Relaxed surfaces of MgZn3S4 (P-43m)

Miller indices refer to the conventional cell with roughly a = 5.5 Å. A slab's termination, or an adsorbate's site, needn't be the most stable one. Unless it was free, the lattice is the bulk crystal's, which may come from another functional.

A (100) slab with S4Zn4 beyond the crystal's formula (1 Mg, 8 S and 7 Zn atoms), relaxed in r2SCAN+rVV10:
16
Lattice="5.4391 0 0 0 5.4391 0 0 0 25.1981" pbc="T T F"
Zn 2.72 2.72 8.316
S 1.22 1.22 8.489
S 4.219 4.219 8.489
Zn 2.72 0 9.856
Zn 0 2.72 9.856
S 4.035 1.404 11.202
S 1.404 4.035 11.202
Mg 0 0 12.599
Zn 2.72 2.72 12.599
S 1.404 1.404 13.996
S 4.035 4.035 13.996
Zn 2.72 0 15.342
Zn 0 2.72 15.342
S 4.219 1.22 16.709
S 1.22 4.219 16.709
Zn 2.72 2.72 16.883

A (100) slab (2 Mg, 8 S and 6 Zn atoms), relaxed in r2SCAN+rVV10:
16
Lattice="5.4391 0 0 0 5.4391 0 0 0 25.1981" pbc="T T F"
Zn 0 2.72 8.22
S 3.9 1.275 8.428
S 1.54 4.164 8.428
Mg 0 0 9.849
Zn 2.72 2.72 9.877
S 1.384 1.394 11.272
S 4.055 4.046 11.272
Zn 2.72 0 12.599
Zn 0 2.72 12.599
S 4.055 1.394 13.926
S 1.384 4.046 13.926
Mg 0 0 15.349
Zn 2.72 2.72 15.321
S 1.54 1.275 16.77
S 3.9 4.164 16.77
Zn 0 2.72 16.978

A (100) slab with S4Zn4 beyond the crystal's formula (4 Mg, 20 S and 16 Zn atoms), relaxed in r2SCAN+rVV10:
40
Lattice="5.4391 0 0 0 10.8781 0 0 0 30.6372" pbc="T T F"
Zn 2.72 0 8.335
S 1.308 1.579 8.495
S 4.132 9.299 8.495
Mg 0 0 9.862
Zn 2.351 2.522 10.346
Zn 3.088 8.356 10.346
S 1.247 4.22 11.192
S 4.192 6.658 11.192
S 4.064 1.379 11.304
S 1.375 9.499 11.304
Zn 2.72 5.439 12.512
Zn 0.037 2.862 12.596
Zn 5.402 8.016 12.596
Zn 2.72 0 12.686
S 1.374 1.42 13.92
S 4.019 4.06 13.927
S 1.421 6.818 13.927
S 4.065 9.458 13.92
Mg 0 0 15.319
Zn 2.72 2.733 15.319
Mg 0 5.439 15.319
Zn 2.72 8.145 15.319
S 4.065 1.42 16.717
S 1.421 4.06 16.71
S 4.019 6.818 16.71
S 1.374 9.458 16.717
Zn 2.72 0 17.951
Zn 5.402 2.862 18.041
Zn 0.037 8.016 18.041
Zn 2.72 5.439 18.125
S 1.375 1.379 19.333
S 4.064 9.499 19.333
S 4.192 4.22 19.445
S 1.247 6.658 19.445
Zn 3.088 2.522 20.291
Zn 2.351 8.356 20.291
Mg 0 0 20.776
S 4.132 1.579 22.142
S 1.308 9.299 22.142
Zn 2.72 0 22.302

A (100) slab with S4Zn2 beyond the crystal's formula (4 Mg, 20 S and 14 Zn atoms), relaxed in r2SCAN+rVV10:
38
Lattice="5.4391 0 0 0 10.8781 0 0 0 27.849" pbc="T T F"
S 0.76 4.697 7.285
S 4.679 6.181 7.285
Zn 2.72 5.439 8.552
Zn 0.236 3.154 8.937
Zn 5.203 7.724 8.937
S 1.444 1.441 9.609
S 3.995 9.438 9.609
S 3.907 4.062 9.989
S 1.532 6.816 9.989
Mg 0 0 10.943
Zn 2.612 2.555 11.256
Zn 2.827 8.323 11.256
Mg 0 5.439 11.354
S 4.074 1.301 12.541
S 1.365 9.577 12.541
S 1.39 3.984 12.656
S 4.049 6.895 12.656
Zn 2.72 0 13.925
Zn 0 2.608 13.925
Zn 2.72 5.439 13.925
Zn 0 8.271 13.925
S 4.049 3.984 15.193
S 1.39 6.895 15.193
S 1.365 1.301 15.308
S 4.074 9.577 15.308
Mg 0 5.439 16.495
Zn 2.827 2.555 16.593
Zn 2.612 8.323 16.593
Mg 0 0 16.906
S 1.532 4.062 17.86
S 3.907 6.816 17.86
S 3.995 1.441 18.24
S 1.444 9.438 18.24
Zn 5.203 3.154 18.912
Zn 0.236 7.724 18.912
Zn 2.72 5.439 19.297
S 4.679 4.697 20.564
S 0.76 6.181 20.564

A (100) slab with S8Zn6 beyond the crystal's formula (2 Mg, 16 S and 12 Zn atoms), relaxed in r2SCAN+rVV10:
30
Lattice="7.692 0 0 0 7.692 0 0 0 25.1981" pbc="T T F"
Zn 3.846 0 8.184
S 1.745 0 8.462
S 5.947 0 8.462
S 2.782 3.846 8.664
S 4.91 3.846 8.664
Zn 2.026 1.884 9.871
Zn 5.666 1.884 9.871
Zn 2.026 5.808 9.871
Zn 5.666 5.808 9.871
S 0 1.971 11.065
S 0 5.721 11.065
S 3.846 1.786 11.335
S 3.846 5.906 11.335
Zn 0 3.846 12.417
Mg 0 0 12.599
Mg 3.846 3.846 12.599
Zn 3.846 0 12.781
S 1.786 3.846 13.864
S 5.906 3.846 13.864
S 1.971 0 14.133
S 5.721 0 14.133
Zn 1.884 2.026 15.327
Zn 5.808 2.026 15.327
Zn 1.884 5.666 15.327
Zn 5.808 5.666 15.327
S 3.846 2.782 16.534
S 3.846 4.91 16.534
S 0 1.745 16.736
S 0 5.947 16.736
Zn 0 3.846 17.014

A (100) slab with S10Zn6 beyond the crystal's formula (2 Mg, 18 S and 12 Zn atoms), relaxed in r2SCAN+rVV10:
32
Lattice="7.692 0 0 0 7.692 0 0 0 27.9863" pbc="T T F"
S 3.952 4.4 9.033
Zn 3.932 7.131 9.521
S 1.846 7.663 9.803
S 6.008 7.666 9.862
S 2.162 3.969 10.012
S 5.693 3.973 10.095
Zn 2.068 1.845 11.14
Zn 5.767 1.833 11.212
Zn 1.926 5.908 11.329
Zn 5.897 5.93 11.407
S 0.096 2.079 12.439
S 3.888 1.903 12.601
S 0.096 5.821 12.705
S 3.887 5.921 12.654
Zn 0.081 3.862 13.948
Zn 3.862 0.081 14.038
Mg 0.183 0.183 13.993
Mg 3.898 3.898 13.993
S 5.821 0.096 15.281
S 5.921 3.887 15.332
S 1.903 3.888 15.385
S 2.079 0.096 15.547
Zn 5.93 5.897 16.579
Zn 5.908 1.926 16.657
Zn 1.845 2.068 16.846
Zn 1.833 5.767 16.775
S 3.973 5.693 17.891
S 3.969 2.162 17.974
S 7.666 6.008 18.125
S 7.663 1.846 18.183
Zn 7.131 3.932 18.465
S 4.4 3.952 18.953

A (110) slab (3 Mg, 12 S and 9 Zn atoms), relaxed in r2SCAN+rVV10 with the first 8 atoms held:
24
Lattice="5.4391 0 0 0 7.692 0 0 0 23.9835" pbc="T T F"
Zn 0 0 11.006
S 4.045 1.874 11.006
Mg 0 3.846 11.006
S 4.045 5.818 11.006
S 1.394 0 12.88
Zn 2.72 1.923 12.929
Zn 2.72 5.769 12.929
S 1.394 3.846 12.978
S 3.948 1.978 7.044
S 3.948 5.714 7.044
Mg 5.151 0 7.471
Zn 5.059 3.846 7.592
Zn 2.75 1.923 9.019
S 1.397 3.846 9.029
Zn 2.75 5.769 9.019
S 1.415 0 9.136
S 4.085 1.974 14.826
S 4.085 5.718 14.826
Mg 0.046 0 14.944
Zn 0.042 3.846 14.924
Zn 2.388 1.95 16.344
Zn 2.388 5.742 16.344
S 1.425 0 16.933
S 1.286 3.846 16.877

A (100) slab (3 Mg, 12 S and 9 Zn atoms), relaxed in r2SCAN+rVV10:
24
Lattice="5.4391 0 0 0 5.4391 0 0 0 30.6372" pbc="T T F"
Zn 2.72 0 8.216
S 4.164 1.54 8.43
S 1.275 3.899 8.43
Mg 0 0 9.849
Zn 2.72 2.72 9.881
S 1.397 1.378 11.273
S 4.042 4.061 11.273
Zn 2.72 0 12.613
Zn 0 2.72 12.585
S 4.049 1.4 13.924
S 1.39 4.039 13.924
Mg 0 0 15.319
Zn 2.72 2.72 15.319
S 1.4 1.39 16.713
S 4.039 4.049 16.713
Zn 0 2.72 18.024
Zn 2.72 0 18.052
S 4.061 1.397 19.364
S 1.378 4.042 19.364
Mg 0 0 20.788
Zn 2.72 2.72 20.756
S 1.54 1.275 22.207
S 3.899 4.164 22.207
Zn 0 2.72 22.421

A (210) slab (5 Mg, 20 S and 15 Zn atoms), relaxed in r2SCAN+rVV10 with the first 18 atoms held:
40
Lattice="5.4391 0 0 0 12.1621 0 0 0 27.6983" pbc="T T F"
S 4.045 0.562 11.401
S 1.394 6.674 11.463
Mg 0 2.432 12.025
Zn 2.72 8.513 12.025
S 4.045 4.303 12.648
S 1.394 10.353 12.587
Zn 2.72 0 13.241
Zn 0 6.081 13.241
S 4.045 7.859 13.834
S 1.394 1.809 13.895
Zn 2.72 3.649 14.457
Mg 0 9.73 14.457
S 1.394 5.488 15.019
S 4.045 11.6 15.081
Zn 0 1.216 15.673
Zn 2.72 7.297 15.673
S 4.045 2.994 16.266
S 1.394 9.106 16.328
S 3.751 1.643 7.742
Zn 4.605 3.443 8.746
S 3.774 5.525 8.813
Zn 1.801 1.535 8.872
S 1.122 11.548 8.863
Mg 3.681 11.656 9.07
Mg 5.137 7.197 9.82
S 1.101 3.283 10.062
S 4.027 9.281 10.172
Zn 2.719 4.9 10.762
Zn 0.132 10.982 10.881
Zn 2.701 11.092 16.896
Mg 0.005 4.833 16.953
S 1.228 0.566 17.548
S 4.038 6.754 17.52
Zn 2.334 2.491 17.684
Zn 5.367 8.631 18.085
S 4.155 10.517 18.704
S 1.337 4.143 18.859
Zn 2.293 6.142 18.862
Zn 2.64 9.232 19.458
S 1.15 7.786 19.972
